Relaxed structures from a DFT study of Ta on Al's site in YAl3N4 (Cm)

They can include metastable forms and reference structures, such as a clean host or a free molecule. Learned potentials proposed many of the starting structures, and made any amorphous part.

A periodic cell (Al26N36TaY9, charge -1, atomic moments summing to 1.8 μB), relaxed in r2SCAN:
72
Lattice="0 -9.8123 0 9.1326 0 5.0285 -8.6343 -4.9061 5.0669" pbc="T T T"
Y 0.092 -9.813 0.069
N 0.068 -8.117 1.345
N 0.071 -1.697 1.347
N 0.115 -4.91 1.368
Al 1.775 -8.159 2.077
Al 1.82 -4.907 2.093
Al 1.78 -1.648 2.079
Al -1.38 -8.153 2.465
Al -1.374 -4.91 2.464
Al -1.377 -1.663 2.467
N -1.209 -9.813 3.405
N 4.785 -8.018 3.442
N 4.726 -4.909 3.376
N -1.261 -6.531 3.47
N -1.26 -3.287 3.47
N 4.793 -1.812 3.46
N 1.242 -8.154 3.944
N -4.671 -6.547 3.935
N -4.668 -3.265 3.938
N 1.238 -1.655 3.946
N -4.636 -9.812 3.966
N 7.242 -9.815 4.015
N 1.271 -4.906 3.964
Al 0.393 -9.811 4.443
Al 6.326 -4.907 4.423
Al -5.527 -11.447 4.468
Al -5.527 -8.18 4.468
Al 6.37 -8.148 4.5
Al 0.37 -6.534 4.485
Al -5.543 -4.905 4.491
Al 0.371 -3.279 4.484
Al 6.375 -1.672 4.51
Y -2.689 -9.816 5.007
Y 3.21 -8.211 4.971
Y 3.237 -4.907 5.005
Y 3.208 -1.604 4.974
Y -2.767 -6.493 5.098
Y -2.761 -3.33 5.098
N 3.361 -6.553 6.34
N 3.363 -3.264 6.343
N -2.545 -11.447 6.356
N 3.346 -9.814 6.386
N -2.543 -8.187 6.358
N -6.11 -4.901 6.413
N -5.852 -11.438 6.515
N 0.108 -9.814 6.494
N -5.853 -8.188 6.514
N 6.011 -8.171 6.506
N 0.156 -6.567 6.522
N -2.339 -4.912 6.508
N 6.011 -4.908 6.474
N 0.155 -3.25 6.521
N 6.014 -1.643 6.512
Al -0.847 -11.45 7.119
Al 5.04 -9.813 7.115
Al -0.845 -8.178 7.121
Al 5.039 -6.544 7.11
Al 5.041 -3.27 7.112
Al -0.674 -4.909 7.213
Al -4.049 -11.41 7.452
Al 1.876 -9.815 7.475
Al -4.049 -8.218 7.451
Al 1.911 -6.561 7.473
Ta -4.054 -4.924 7.533
Al 1.91 -3.258 7.473
N 1.969 -4.909 8.429
N 2.008 -11.443 8.468
N 2.008 -8.188 8.468
N -1.396 -11.432 8.992
N -1.39 -8.198 8.996
Y 0.517 -11.423 10.075
Y 0.522 -8.206 10.079

A periodic cell (Al26N36TaY9, charge +1, atomic moments summing to 0.7 μB), relaxed in r2SCAN:
72
Lattice="0 -9.8123 0 9.1326 0 5.0285 -8.6343 -4.9061 5.0669" pbc="T T T"
N 0.148 -8.187 1.323
N 0.151 -4.912 1.345
N 0.148 -1.637 1.324
Al 1.812 -8.124 2.105
Al 1.845 -4.911 2.085
Al 1.812 -1.697 2.104
Al -1.325 -8.181 2.444
Al -1.332 -4.913 2.439
Al -1.324 -1.645 2.445
Ta 4.526 -9.818 2.539
N -1.179 -9.819 3.407
N 4.745 -8.029 3.414
N -1.2 -6.549 3.431
N 4.731 -4.913 3.404
N -1.201 -3.278 3.432
N 4.747 -1.797 3.414
N 7.13 -0.004 3.927
N -4.615 -9.817 3.972
N 1.296 -8.167 3.959
N -4.625 -6.542 3.967
N 1.298 -4.911 3.955
N -4.626 -3.281 3.967
N 1.294 -1.653 3.959
Al -5.523 -4.912 4.403
Al 6.338 -4.911 4.44
Al -5.515 -11.446 4.467
Al 0.419 -9.817 4.459
Al -5.515 -8.189 4.467
Al 6.343 -8.133 4.491
Al 0.414 -6.539 4.471
Al 0.413 -3.284 4.472
Al 6.343 -1.689 4.491
Y 3.234 -11.435 5.046
Y -2.667 -9.819 5.007
Y 3.235 -8.203 5.05
Y -2.688 -6.543 5.027
Y 3.239 -4.912 5.027
Y -2.689 -3.281 5.027
Y 9.094 -0.006 5.009
Y -8.609 -11.444 5.053
Y -8.609 -8.192 5.053
N -2.553 -11.455 6.358
N 3.349 -9.82 6.425
N -2.553 -8.182 6.357
N 3.362 -6.541 6.388
N -2.534 -4.913 6.436
N 3.364 -3.284 6.387
N -5.822 -11.444 6.512
N 0.108 -9.818 6.499
N -5.821 -8.191 6.512
N 6.031 -8.176 6.491
N 0.106 -6.545 6.51
N -5.829 -4.911 6.545
N 6.034 -4.912 6.485
N 0.107 -3.278 6.51
N 6.032 -1.647 6.492
Al -0.852 -11.448 7.125
Al 5.06 -9.818 7.125
Al -0.852 -8.187 7.126
Al 5.066 -6.54 7.114
Al -0.795 -4.911 7.144
Al 5.067 -3.282 7.113
Al -4.047 -11.379 7.447
Al -4.047 -8.259 7.448
Al 1.868 -9.819 7.497
Al 1.88 -6.557 7.486
Al 1.882 -3.269 7.486
N 2.008 -11.457 8.475
N 2.008 -8.182 8.475
N 1.975 -4.913 8.479
N -1.401 -11.444 8.995
N -1.401 -8.19 8.995

A periodic cell (Al26N36TaY9, charge +2), relaxed in r2SCAN:
72
Lattice="0 -9.8123 0 9.1326 0 5.0285 -8.6343 -4.9061 5.0669" pbc="T T T"
Y 0.061 -9.819 0.124
N 0.157 -8.139 1.377
N 0.146 -4.909 1.355
N 0.157 -1.68 1.377
Al 1.869 -8.151 2.091
Al 1.861 -4.908 2.074
Al 1.869 -1.664 2.09
Al -1.348 -4.909 2.444
Al -1.346 -8.174 2.457
Al -1.346 -1.643 2.456
N -1.207 -9.815 3.42
N 4.735 -8.188 3.413
N 4.723 -4.907 3.418
N 4.734 -1.624 3.411
N -1.245 -6.545 3.453
N -1.245 -3.274 3.452
N 1.271 -4.907 3.947
N 1.3 -1.635 3.95
N -4.623 -9.813 3.962
N 7.241 -9.815 4.009
N 1.3 -8.179 3.951
N -4.668 -6.531 3.955
N -4.668 -3.282 3.954
Al 0.407 -9.814 4.45
Al 0.406 -6.559 4.386
Al 0.407 -3.257 4.382
Al -5.519 -11.432 4.489
Al -5.518 -8.194 4.491
Al 6.305 -8.127 4.5
Al -5.548 -4.907 4.465
Al 6.318 -4.907 4.464
Al 6.304 -1.688 4.5
Y -2.748 -13.082 5.035
Y -2.697 -9.81 5.033
Y 3.224 -8.182 5.037
Y -2.746 -6.54 5.037
Y 3.209 -4.909 5.021
Y 3.225 -1.636 5.036
Y -8.628 -11.436 5.064
Y -8.628 -8.193 5.064
N -2.557 -11.463 6.373
N 3.357 -9.815 6.379
N -2.558 -8.159 6.373
N 3.373 -6.539 6.371
N 3.372 -3.279 6.37
N -5.803 -11.446 6.524
N 0.103 -9.813 6.507
N -5.803 -8.183 6.525
N 6.029 -8.173 6.491
N 0.13 -6.594 6.502
N -5.815 -4.907 6.503
N -2.478 -4.904 6.47
N 6.032 -4.908 6.495
N 0.136 -3.218 6.499
N 6.029 -1.642 6.492
Al -0.876 -11.39 7.145
Al 5.058 -9.813 7.122
Al -0.876 -8.235 7.145
Al 5.071 -6.534 7.115
Al 5.07 -3.282 7.114
Ta -0.719 -4.902 7.205
Al -4.038 -11.441 7.497
Al 1.884 -9.813 7.491
Al -4.039 -8.185 7.497
Al 1.965 -6.581 7.529
Al -4.09 -4.905 7.536
Al 1.964 -3.234 7.528
N 2.007 -11.435 8.488
N 2.008 -8.192 8.489
N 1.906 -4.908 8.453
N -1.427 -11.445 9.003
N -1.427 -8.181 9.003

A periodic cell (Al26N36TaY9, atomic moments summing to 1.4 μB), relaxed in r2SCAN:
72
Lattice="0 -9.8123 0 9.1326 0 5.0285 -8.6343 -4.9061 5.0669" pbc="T T T"
N 0.14 -8.168 1.33
N 0.135 -4.909 1.325
N 0.138 -1.647 1.33
Al 1.852 -8.183 2.054
Al 1.846 -4.907 2.057
Al 1.852 -1.631 2.054
Al -1.349 -8.177 2.436
Al -1.35 -4.908 2.429
Al -1.35 -1.639 2.435
N -1.223 -9.815 3.419
N 4.668 -8.155 3.439
N -1.237 -6.541 3.426
N 4.694 -4.908 3.418
N -1.236 -3.275 3.425
N 4.667 -1.661 3.44
N 1.277 -8.189 3.905
N 1.284 -4.906 3.925
N 1.278 -1.622 3.905
N -4.63 -9.812 3.966
N -4.627 -6.532 3.986
N -4.625 -3.28 3.987
N 7.045 -9.813 4.097
Al 0.392 -9.813 4.426
Al 0.403 -6.56 4.387
Al 0.403 -3.252 4.386
Al -5.509 -11.445 4.493
Al -5.51 -8.182 4.494
Al 6.261 -8.153 4.509
Al -5.535 -4.907 4.479
Al 6.303 -4.907 4.451
Al 6.262 -1.661 4.509
Y 3.171 -11.457 5.046
Y -2.706 -9.814 5.034
Y 3.171 -8.173 5.044
Y 3.207 -4.908 5.045
Y 9.096 -0.001 5.009
Y -2.693 -6.515 5.079
Y -2.691 -3.302 5.08
N -2.573 -11.455 6.388
N 3.357 -9.814 6.378
N -2.573 -8.173 6.389
N 0.187 -6.66 6.417
N 3.377 -6.543 6.388
N 3.378 -3.274 6.39
N 0.186 -3.152 6.413
N -5.82 -11.446 6.508
N 0.105 -9.813 6.506
N -5.821 -8.181 6.508
N 6.007 -8.159 6.527
N -5.804 -4.907 6.509
N -2.517 -4.91 6.509
N 6.022 -4.908 6.493
N 6.007 -1.654 6.526
Al -0.867 -11.412 7.127
Al 5.058 -9.812 7.125
Al -0.867 -8.212 7.129
Al 5.068 -6.537 7.142
Al 5.069 -3.277 7.143
Ta -0.619 -4.905 7.255
Al -4.065 -11.445 7.503
Al 1.89 -9.814 7.5
Al -4.066 -8.183 7.503
Al 1.915 -6.58 7.511
Al 1.914 -3.237 7.511
Al -4.059 -4.909 7.564
N 1.999 -4.909 8.427
N 2.023 -11.434 8.488
N 2.021 -8.195 8.488
N -1.454 -11.448 8.998
N -1.455 -8.177 8.999
Y 0.49 -11.455 10.065
Y 0.49 -8.173 10.066

A periodic cell (Al26N36TaY9, charge -2), relaxed in r2SCAN:
72
Lattice="0 -9.8123 0 9.1326 0 5.0285 -8.6343 -4.9061 5.0669" pbc="T T T"
N 0.138 -8.191 1.293
N 0.163 -4.944 1.289
N 0.129 -1.616 1.272
Al 1.827 -8.171 2.044
Al 1.861 -4.916 2.038
Al 1.83 -1.595 2.028
Al -1.34 -8.186 2.409
Al -1.346 -4.918 2.373
Al -1.36 -1.63 2.383
Al 4.494 -9.8 2.578
N -1.227 -3.275 3.29
N -1.234 -9.821 3.408
N -1.241 -6.553 3.361
N 4.676 -4.874 3.422
N 4.611 -8.109 3.5
N 4.582 -1.678 3.518
N 1.233 -8.15 3.902
N 7.133 -6.51 3.931
N 1.327 -4.886 3.897
N 1.27 -1.588 3.857
N -4.598 -9.808 3.977
N -4.534 -6.544 4.022
N 7.177 -3.256 3.957
N 6.976 -9.835 4.095
N -4.519 -3.279 4.054
Al 0.38 -3.244 4.31
Al 0.379 -9.801 4.402
Al 0.37 -6.484 4.376
Al -5.456 -11.461 4.514
Al -5.458 -8.167 4.516
Al 6.246 -8.164 4.493
Al -5.444 -4.904 4.539
Al 6.286 -4.888 4.456
Al 6.218 -1.652 4.521
Y 3.083 -11.506 5.128
Y -2.687 -9.769 5.052
Y 3.112 -8.164 5.069
Y -2.59 -6.405 5.135
Y 3.223 -4.903 5.087
Y -2.492 -3.309 5.141
N 0.162 -12.847 6.24
N -2.585 -11.41 6.408
N 3.362 -9.812 6.383
N -2.567 -8.112 6.412
N 3.415 -6.557 6.41
N -5.805 -11.447 6.518
N 0.113 -9.773 6.533
N -5.821 -8.165 6.498
N 6.017 -8.172 6.529
N 0.241 -6.63 6.502
N 6.005 -4.909 6.48
N 3.33 -3.31 6.489
N 5.977 -1.655 6.532
N -5.813 -4.891 6.554
N -2.654 -4.861 6.638
Al -0.859 -11.404 7.12
Al 5.065 -9.812 7.127
Ta -0.614 -4.854 7.133
Al -0.862 -8.174 7.164
Al 5.107 -6.55 7.166
Al 5.056 -3.281 7.2
Al -4.071 -11.432 7.519
Al 1.92 -9.809 7.535
Al -4.084 -8.147 7.516
Al 1.773 -13.088 7.6
Al 1.983 -6.579 7.57
N 2.08 -11.408 8.511
N 2.072 -8.199 8.517
N 2.136 -4.979 8.509
Y 0.424 -4.885 9.949
Y 0.468 -11.493 9.995
Y 0.51 -8.183 10.071

A periodic cell (Al26N36TaY9, charge -2, atomic moments summing to 1.2 μB), relaxed in r2SCAN:
72
Lattice="0 -9.8123 0 9.1326 0 5.0285 -8.6343 -4.9061 5.0669" pbc="T T T"
N 0.147 -8.203 1.283
N 0.156 -4.905 1.266
N 0.144 -1.61 1.283
Al 1.84 -8.198 2.049
Al 1.85 -4.905 2.04
Al 1.839 -1.613 2.049
Al -1.342 -8.193 2.392
Al -1.34 -4.909 2.37
Al -1.342 -1.626 2.391
Al 4.526 -9.816 2.569
N -1.225 -6.551 3.315
N -1.225 -3.268 3.318
N -1.228 -9.816 3.409
N 4.659 -4.908 3.448
N 4.623 -8.131 3.499
N 4.623 -1.687 3.499
N 1.262 -8.191 3.885
N 1.291 -4.905 3.89
N 1.261 -1.619 3.885
N -4.633 -9.812 3.962
N -4.478 -6.559 4.047
N -4.477 -3.252 4.045
N 7.029 -9.812 4.053
Al 0.381 -9.812 4.417
Al 0.368 -6.547 4.353
Al 0.368 -3.266 4.355
Al -5.463 -11.474 4.502
Al -5.464 -8.151 4.501
Al 6.252 -8.169 4.497
Al 6.284 -4.907 4.459
Al 6.253 -1.644 4.495
Al -5.342 -4.905 4.613
Y -2.716 -9.816 5.031
Y 3.122 -11.485 5.093
Y 3.123 -8.144 5.094
Y -2.513 -6.482 5.133
Y 3.182 -4.909 5.103
Y -2.514 -3.336 5.135
N 0.112 -12.89 6.33
N 0.102 -6.738 6.323
N -2.602 -11.436 6.415
N 3.357 -9.816 6.378
N -2.606 -8.196 6.411
N -5.825 -11.452 6.512
N 0.106 -9.813 6.53
N -5.827 -8.172 6.51
N 6.007 -8.173 6.52
N 3.387 -6.534 6.457
N 6.021 -4.908 6.481
N 3.389 -3.283 6.455
N 6.008 -1.641 6.517
N -5.788 -4.906 6.591
N -2.629 -4.91 6.591
Al -0.878 -11.4 7.122
Al 5.06 -9.813 7.117
Al -0.881 -8.225 7.118
Ta -0.56 -4.905 7.086
Al 5.097 -6.542 7.184
Al 5.098 -3.273 7.183
Al -4.087 -11.447 7.523
Al 1.915 -9.816 7.535
Al -4.089 -8.183 7.522
Al 1.891 -6.461 7.573
Al 1.891 -3.355 7.569
N 2.065 -11.461 8.49
N 2.063 -8.17 8.489
N 2.253 -4.907 8.655
N -1.462 -11.44 8.998
N -1.463 -8.185 8.996
Y 0.503 -11.472 10.03
Y 0.502 -8.15 10.028
Y 0.476 -4.907 9.95

A periodic cell (Al26N36TaY9, charge -4), relaxed in r2SCAN:
72
Lattice="0 -9.8123 0 9.1326 0 5.0285 -8.6343 -4.9061 5.0669" pbc="T T T"
N 0.107 -8.204 1.217
N 0.14 -5.011 1.154
N 0.153 -1.568 1.228
Al 1.795 -8.204 2.019
Al 1.82 -4.974 1.959
Al 1.813 -1.605 2.049
Al -1.349 -8.21 2.381
Al -1.285 -4.987 2.357
Al -1.297 -1.61 2.382
Al 4.465 -6.446 2.503
Al 4.51 -3.206 2.491
Al 4.533 -9.751 2.562
N -1.265 -3.299 3.209
N -1.223 -9.828 3.416
N -1.213 -6.611 3.36
N 4.584 -8.072 3.502
N 4.556 -4.799 3.517
N 4.542 -1.607 3.541
N 1.27 -5.04 3.724
N 1.242 -8.24 3.872
N 1.188 -1.673 3.86
N -4.609 -9.783 3.972
N 6.974 -6.413 4.041
N 7.145 -3.212 3.986
N 6.973 -9.773 4.086
N -4.482 -6.561 4.058
N -4.545 -3.285 4.066
Al 0.367 -9.867 4.432
Al 0.387 -6.58 4.375
Al 0.333 -3.433 4.374
Al -5.419 -11.449 4.547
Al -5.476 -8.146 4.503
Al 6.219 -8.123 4.493
Al 6.185 -4.821 4.549
Al 6.204 -1.585 4.523
Al -5.383 -4.934 4.616
Y -2.699 -9.639 5.048
Y -2.523 -12.979 5.119
Y 3.103 -8.175 5.073
Y -2.5 -6.339 5.171
Y 3.023 -4.86 5.156
Y 3.011 -1.783 5.159
N 1.178 -3.669 6.095
N -2.789 -11.23 6.398
N 3.346 -9.854 6.358
N 0.201 -6.677 6.428
N 3.402 -6.55 6.42
N -5.843 -11.474 6.501
N -5.854 -8.172 6.484
N 5.984 -8.175 6.549
N -2.607 -8.042 6.476
N 6.089 -4.947 6.547
N -2.67 -4.744 6.536
N 3.711 -3.301 6.473
N 6.079 -11.4 6.551
N 0.073 -9.818 6.561
N -5.815 -4.904 6.579
Ta -0.461 -4.357 6.897
Al 5.058 -9.824 7.12
Al -1.109 -11.499 7.233
Al -0.873 -8.149 7.163
Al 5.105 -6.535 7.181
Al 5.317 -3.281 7.239
Al 1.899 -9.838 7.522
Al 1.906 -6.561 7.509
Al 2.25 -3.349 7.629
N 2.172 -11.448 8.491
N 2.04 -8.194 8.494
N 2.202 -5.01 8.58
Y 0.426 -11.549 9.838
Y 0.397 -4.884 9.862
Y 0.481 -8.179 10.068

A periodic cell (Al26N36TaY9, charge -3, atomic moments summing to 0.6 μB), relaxed in r2SCAN:
72
Lattice="0 -9.8123 0 9.1326 0 5.0285 -8.6343 -4.9061 5.0669" pbc="T T T"
N 0.111 -8.2 1.241
N 0.141 -4.995 1.175
N 0.155 -1.589 1.244
Al 1.805 -8.2 2.03
Al 1.829 -4.964 1.966
Al 1.822 -1.612 2.055
Al -1.356 -8.213 2.388
Al -1.287 -4.982 2.374
Al -1.299 -1.613 2.393
Al 4.461 -6.445 2.494
Al 4.518 -3.209 2.497
Al 4.527 -9.754 2.551
N -1.253 -3.297 3.247
N -1.222 -9.829 3.42
N -1.212 -6.612 3.367
N 4.599 -8.074 3.489
N 4.562 -4.81 3.522
N 4.562 -1.597 3.538
N 1.266 -5.034 3.732
N 1.251 -8.237 3.886
N 1.19 -1.669 3.866
N -4.63 -9.792 3.961
N 7.038 -9.749 4.045
N -4.502 -6.565 4.047
N 7.008 -6.418 4.03
N 7.137 -3.208 3.978
N -4.541 -3.287 4.059
Al 0.368 -3.425 4.345
Al 0.365 -9.858 4.438
Al 0.387 -6.585 4.373
Al -5.428 -11.454 4.544
Al -5.487 -8.154 4.503
Al 6.23 -8.125 4.484
Al 6.193 -4.823 4.548
Al 6.228 -1.561 4.506
Al -5.391 -4.936 4.611
Y -2.718 -9.627 5.03
Y -2.535 -12.985 5.126
Y 3.122 -8.186 5.072
Y 3.02 -4.865 5.149
Y 3.026 -1.775 5.143
Y -2.528 -6.361 5.154
N 1.123 -3.637 6.116
N -2.793 -11.224 6.385
N 3.338 -9.864 6.363
N 0.184 -6.642 6.445
N 3.399 -6.549 6.417
N -5.849 -11.471 6.5
N 6.085 -11.403 6.54
N -5.849 -8.175 6.491
N 5.982 -8.177 6.536
N -2.611 -8.046 6.47
N 6.096 -4.945 6.548
N -2.669 -4.762 6.53
N 3.706 -3.307 6.457
N 0.058 -9.82 6.566
N -5.819 -4.905 6.574
Ta -0.485 -4.421 6.891
Al 5.054 -9.83 7.114
Al -1.128 -11.438 7.224
Al -0.885 -8.143 7.164
Al 5.102 -6.536 7.176
Al 5.311 -3.28 7.225
Al 1.888 -9.849 7.521
Al 1.917 -6.569 7.517
Al 2.273 -3.355 7.614
N 2.142 -11.477 8.491
N 2.032 -8.201 8.491
N 2.19 -4.999 8.574
Y 0.438 -11.528 9.893
Y 0.435 -4.896 9.921
Y 0.472 -8.177 10.06

A periodic cell (Al26N36TaY9, charge -1, atomic moments summing to 0.7 μB), relaxed in r2SCAN:
72
Lattice="0 -9.8123 0 9.1326 0 5.0285 -8.6343 -4.9061 5.0669" pbc="T T T"
N 0.132 -8.2 1.285
N 0.158 -4.911 1.307
N 0.127 -1.616 1.285
Al 1.827 -8.193 2.043
Al 1.865 -4.908 2.046
Al 1.825 -1.619 2.044
Al -1.348 -8.188 2.41
Al -1.345 -4.91 2.397
Al -1.351 -1.629 2.409
Al 4.49 -9.815 2.561
N -1.237 -9.815 3.414
N -1.231 -6.554 3.354
N 4.704 -4.908 3.396
N -1.232 -3.265 3.353
N 4.611 -8.127 3.488
N 4.605 -1.69 3.49
N 1.244 -8.18 3.889
N 1.325 -4.905 3.907
N 1.245 -1.628 3.887
N -4.615 -9.812 3.971
N -4.572 -6.532 4.012
N -4.572 -3.282 4.012
N 6.984 -9.815 4.069
Al 0.377 -9.812 4.409
Al 0.378 -6.518 4.376
Al 6.307 -4.907 4.441
Al 0.376 -3.292 4.376
Al -5.475 -11.456 4.507
Al -5.477 -8.171 4.507
Al 6.234 -8.165 4.504
Al -5.487 -4.907 4.52
Al 6.23 -1.65 4.505
Y -2.699 -9.813 5.048
Y 3.242 -4.91 5.046
Y 3.107 -11.473 5.08
Y 3.112 -8.159 5.074
Y -2.609 -6.453 5.1
Y -2.606 -3.359 5.101
N 0.228 -12.936 6.415
N -2.563 -11.476 6.389
N 3.356 -9.815 6.383
N -2.565 -8.149 6.39
N 0.226 -6.681 6.43
N 3.392 -6.532 6.411
N 3.391 -3.289 6.415
N -5.817 -11.454 6.504
N 0.11 -9.81 6.522
N -5.82 -8.173 6.502
N 6.003 -8.166 6.528
N -5.827 -4.907 6.54
N 6.024 -4.909 6.475
N 6.003 -1.649 6.526
N -2.661 -4.909 6.607
Al -0.856 -11.418 7.134
Al 5.062 -9.813 7.121
Al -0.858 -8.202 7.138
Ta -0.658 -4.899 7.098
Al 5.089 -6.541 7.159
Al 5.088 -3.276 7.16
Al -4.067 -11.459 7.5
Al 1.907 -9.814 7.524
Al -4.07 -8.169 7.501
Al 1.933 -6.566 7.54
Al 1.928 -3.252 7.541
N 2.054 -11.436 8.504
N 2.051 -8.192 8.504
N 2.067 -4.912 8.47
N -1.459 -11.452 9
N -1.458 -8.171 9.002
Y 0.406 -4.907 9.977
Y 0.495 -11.461 10.054
Y 0.496 -8.171 10.059

A periodic cell (Al26N36TaY9, charge -1, atomic moments summing to 1.9 μB), relaxed in r2SCAN:
72
Lattice="0 -9.8123 0 9.1326 0 5.0285 -8.6343 -4.9061 5.0669" pbc="T T T"
N 0.134 -8.185 1.3
N 0.156 -4.907 1.307
N 0.135 -1.629 1.3
Al 1.862 -4.906 2.05
Al 1.831 -8.183 2.051
Al 1.832 -1.63 2.051
Al -1.349 -8.188 2.415
Al -1.331 -4.907 2.419
Al -1.348 -1.626 2.414
Al 4.491 -9.815 2.541
N -1.232 -9.813 3.414
N -1.223 -6.56 3.366
N 4.702 -4.909 3.403
N -1.225 -3.253 3.366
N 4.629 -8.142 3.476
N 4.627 -1.675 3.479
N 1.259 -8.183 3.893
N 1.318 -4.905 3.908
N 1.258 -1.626 3.891
N -4.625 -9.813 3.968
N -4.58 -6.531 4.003
N -4.579 -3.283 4.006
N 7.033 -9.812 4.115
Al 0.385 -9.811 4.413
Al 0.379 -6.522 4.404
Al 6.305 -4.907 4.446
Al 0.38 -3.287 4.401
Al -5.487 -11.458 4.5
Al -5.486 -8.17 4.5
Al 6.248 -8.159 4.511
Al -5.496 -4.907 4.494
Al 6.247 -1.654 4.513
Y -2.703 -9.816 5.04
Y 3.227 -4.907 5.044
Y 3.124 -11.472 5.071
Y 3.128 -8.159 5.068
Y -2.618 -6.475 5.088
Y -2.615 -3.348 5.089
N 0.211 -12.917 6.399
N -2.566 -11.472 6.385
N 3.352 -9.815 6.382
N -2.566 -8.161 6.386
N 0.209 -6.706 6.404
N 3.386 -6.532 6.405
N 3.387 -3.285 6.409
N -5.815 -11.453 6.505
N 0.11 -9.813 6.514
N -5.815 -8.174 6.504
N 5.999 -8.164 6.525
N -5.828 -4.907 6.524
N 6.027 -4.908 6.484
N 6.001 -1.648 6.525
N -2.634 -4.914 6.6
Al -0.856 -11.42 7.124
Al 5.055 -9.813 7.122
Al -0.857 -8.206 7.125
Al 5.082 -6.537 7.153
Ta -0.707 -4.904 7.182
Al 5.083 -3.277 7.155
Al -4.062 -11.458 7.5
Al 1.895 -9.814 7.514
Al -4.062 -8.171 7.501
Al 1.905 -6.57 7.515
Al 1.902 -3.248 7.516
N 2.054 -4.91 8.443
N 2.039 -11.439 8.497
N 2.038 -8.189 8.496
N -1.46 -11.45 9
N -1.461 -8.176 9
Y 0.463 -4.908 10.017
Y 0.488 -11.457 10.059
Y 0.489 -8.168 10.058

A periodic cell (Al26N36TaY9, charge +1, atomic moments summing to 0.7 μB), relaxed in r2SCAN:
72
Lattice="0 -9.8123 0 9.1326 0 5.0285 -8.6343 -4.9061 5.0669" pbc="T T T"
Y -0.023 -9.814 0.021
N 0.142 -8.169 1.337
N 0.143 -4.908 1.342
N 0.14 -1.646 1.337
Al 1.849 -8.172 2.069
Al 1.856 -4.907 2.065
Al 1.848 -1.641 2.069
Al -1.352 -8.18 2.437
Al -1.353 -4.908 2.428
Al -1.352 -1.634 2.436
Al 4.525 -9.813 2.503
N -1.223 -9.814 3.418
N 4.675 -8.162 3.438
N -1.242 -6.548 3.418
N 4.71 -4.907 3.41
N -1.244 -3.268 3.419
N 4.673 -1.652 3.439
N 1.274 -8.181 3.927
N 1.282 -4.906 3.94
N 1.271 -1.632 3.926
N -4.627 -9.813 3.966
N 7.133 -9.817 3.984
N -4.641 -6.534 3.972
N -4.645 -3.281 3.971
Al 0.387 -9.813 4.438
Al 0.394 -6.551 4.377
Al 0.393 -3.265 4.377
Al -5.51 -11.438 4.497
Al -5.508 -8.188 4.499
Al 6.274 -8.155 4.482
Al -5.533 -4.909 4.487
Al 6.311 -4.909 4.454
Al 6.274 -1.662 4.483
Y 3.176 -11.456 5.048
Y -2.705 -9.81 5.039
Y 3.179 -8.176 5.048
Y 3.218 -4.91 5.029
Y -2.707 -6.505 5.061
Y -2.712 -3.306 5.058
N -2.571 -11.467 6.378
N 3.35 -9.816 6.382
N -2.571 -8.157 6.38
N 3.382 -6.538 6.38
N 3.38 -3.281 6.379
N 0.171 -12.979 6.489
N -5.819 -11.447 6.515
N 0.099 -9.812 6.512
N -5.819 -8.18 6.516
N 6.018 -8.176 6.499
N 0.173 -6.647 6.494
N -5.824 -4.907 6.514
N -2.571 -4.904 6.518
N 6.026 -4.907 6.488
N 6.018 -1.64 6.498
Al -0.884 -11.394 7.143
Al 5.054 -9.814 7.122
Al -0.883 -8.229 7.145
Al 5.077 -6.54 7.127
Ta -0.662 -4.904 7.099
Al 5.075 -3.276 7.126
Al -4.059 -11.446 7.499
Al 1.885 -9.814 7.503
Al -4.059 -8.179 7.499
Al 1.97 -6.582 7.535
Al 1.97 -3.236 7.537
N 2.018 -11.434 8.497
N 2.019 -8.195 8.498
N 1.959 -4.91 8.457
N -1.44 -11.451 9.002
N -1.441 -8.177 9.003
Y 0.496 -11.443 10.087
Y 0.495 -8.183 10.087

A periodic cell (Al26N36TaY9), relaxed in r2SCAN:
72
Lattice="0 -9.8123 0 9.1326 0 5.0285 -8.6343 -4.9061 5.0669" pbc="T T T"
Y -0.006 -6.545 0.011
N 0.136 -8.233 1.283
N 0.151 -4.872 1.305
N 0.119 -1.622 1.279
N 2.788 -9.815 1.547
Al 1.811 -8.193 2.081
Al 1.833 -4.911 2.082
Al 1.796 -1.636 2.088
Al -1.348 -8.211 2.4
Al -1.345 -4.869 2.392
Al -1.355 -1.621 2.413
Al 4.456 -9.833 2.606
N -1.318 -6.546 3.287
N -1.232 -9.814 3.416
N -1.248 -3.241 3.373
N 4.581 -8.151 3.524
N 4.665 -4.927 3.456
N 4.589 -1.698 3.525
N 1.211 -8.172 3.911
N 1.252 -4.927 3.931
N 1.221 -1.647 3.939
N -4.569 -13.059 4.038
N -4.595 -9.834 4.002
N 7.019 -9.795 3.961
N -4.716 -6.534 3.993
N 7.178 -6.54 3.977
Al 0.284 -6.543 4.328
Al 0.362 -9.81 4.435
Al 0.339 -3.307 4.41
Al -5.485 -11.445 4.542
Al 6.222 -8.165 4.493
Al 6.287 -4.896 4.458
Al 6.225 -1.638 4.487
Al -5.458 -8.272 4.645
Al -5.456 -4.805 4.684
Y 3.102 -11.454 5.118
Y -2.682 -9.897 5.06
Y 3.073 -8.121 5.117
Y -2.67 -6.52 5.081
Y 3.171 -4.903 5.076
Y -2.617 -3.372 5.117
N -0.227 -6.655 6.198
N 3.348 -9.784 6.41
N -2.701 -8.225 6.365
N 3.526 -6.503 6.405
N 3.404 -3.284 6.437
N -5.838 -11.454 6.535
N -2.564 -11.52 6.452
N 0.086 -9.796 6.548
N 6.036 -8.201 6.506
N 6.058 -4.863 6.476
N 6.009 -1.623 6.511
N 0.248 -12.981 6.579
N -5.847 -8.187 6.574
N -2.756 -4.97 6.574
Ta -0.742 -4.938 6.961
Al 5.06 -9.806 7.136
Al -0.98 -8.208 7.099
Al 5.242 -6.528 7.1
Al -0.864 -11.416 7.195
Al 5.105 -3.257 7.169
Al -4.084 -11.47 7.544
Al 1.999 -13.058 7.608
Al 1.903 -9.787 7.554
Al -4.113 -8.195 7.551
Al 2.681 -6.517 7.981
N 2.044 -11.412 8.537
N 2.119 -8.189 8.571
N 2.134 -4.858 8.607
N -1.486 -8.158 8.973
Y 0.472 -8.164 10.026
Y 0.405 -4.926 9.978
